Relaxed structures: Fe(110) on Na2O(111) (antifluorite structure)

The metal film is strained to fit the substrate, and the learned potential PET-MAD placed it. DFT then relaxed the substrate's upper half and the film's two nearest planes, with the rest of the film rigid.

The substrate's slab alone (24 Na and 12 O atoms), relaxed in r2SCAN+rVV10:
36
Lattice="5.8102 3.3545 0 -3.8734 6.709 0 0 0 27.6354" pbc="T T F"
Na -0.001 2.235 5.5
Na 3.872 2.235 5.5
Na -1.938 5.589 5.5
Na 1.935 5.589 5.5
O 1.935 1.117 6.307
O -0.001 4.471 6.307
O 3.872 4.471 6.307
O 1.935 7.825 6.307
Na 1.935 3.353 7.095
Na 5.809 3.353 7.095
Na -0.001 6.707 7.095
Na 3.872 6.707 7.095
Na 1.937 1.118 8.681
Na 0 4.472 8.681
Na 3.873 4.472 8.681
Na 1.937 7.827 8.681
O 0 0 9.472
O -1.937 3.354 9.472
O 1.937 3.354 9.472
O 0 6.709 9.472
Na 0 2.236 10.263
Na 3.873 2.236 10.263
Na -1.937 5.59 10.263
Na 1.936 5.59 10.263
Na 1.935 3.353 11.848
Na 5.809 3.353 11.848
Na -0.002 6.708 11.848
Na 3.872 6.708 11.848
O -0.002 2.234 12.636
O -1.938 5.589 12.636
O 1.935 5.589 12.636
O -0.002 8.943 12.636
Na 1.934 1.116 13.443
Na -0.003 4.471 13.443
Na 3.87 4.471 13.443
Na 1.934 7.825 13.443

The strained film alone (36 Fe atoms), relaxed in r2SCAN+rVV10:
36
Lattice="5.8102 3.3545 0 -3.8734 6.709 0 0 0 27.6354" pbc="T T F"
Fe 1.083 0.749 15.732
Fe 2.59 2.613 15.732
Fe -0.208 2.986 15.732
Fe 4.096 4.476 15.732
Fe 1.299 4.849 15.732
Fe -1.499 5.222 15.732
Fe 2.805 6.713 15.732
Fe 0.007 7.086 15.732
Fe 1.514 8.949 15.732
Fe -0.318 0.944 17.739
Fe 3.985 2.435 17.739
Fe 1.188 2.808 17.739
Fe -1.609 3.181 17.739
Fe 2.694 4.671 17.739
Fe -0.103 5.044 17.739
Fe -2.901 5.417 17.739
Fe 1.403 6.908 17.739
Fe -1.394 7.28 17.739
Fe 1.082 0.743 19.769
Fe 2.588 2.606 19.769
Fe -0.209 2.979 19.769
Fe 4.095 4.47 19.769
Fe 1.297 4.842 19.769
Fe -1.5 5.215 19.769
Fe 2.803 6.706 19.769
Fe 0.006 7.079 19.769
Fe 1.512 8.942 19.769
Fe -0.317 0.929 21.788
Fe 3.987 2.42 21.788
Fe 1.19 2.792 21.788
Fe -1.608 3.165 21.788
Fe 2.696 4.656 21.788
Fe -0.102 5.029 21.788
Fe -2.899 5.402 21.788
Fe 1.405 6.892 21.788
Fe -1.393 7.265 21.788
